Relaxed crystal structures

Cd2Sn2As3P (C2), relaxed in HSEsol:
{"group": "C2", "cell": {"a": 13.214, "b": 6.04, "c": 6.008, "beta": 116.81}, "sites": [["Cd", "4c", 0.1207, 0, 0.861], ["Sn", "4c", 0.1241, 0.4887, 0.3773], ["As", "2a", 0, 0.738, 0], ["As", "4c", 0.2502, 0.7407, 0.7488], ["P", "2b", 0, 0.2544, 0.5]]}

Li2Sn2Se3 (R-3m), relaxed in r2SCAN+rVV10:
{"group": "R-3m", "cell": {"a": 4.253, "c": 31.336}, "sites": [["Li", "6c", 0, 0, 0.1382], ["Sn", "6c", 0, 0, 0.3884], ["Se", "3a", 0, 0, 0], ["Se", "6c", 0, 0, 0.2209]]}
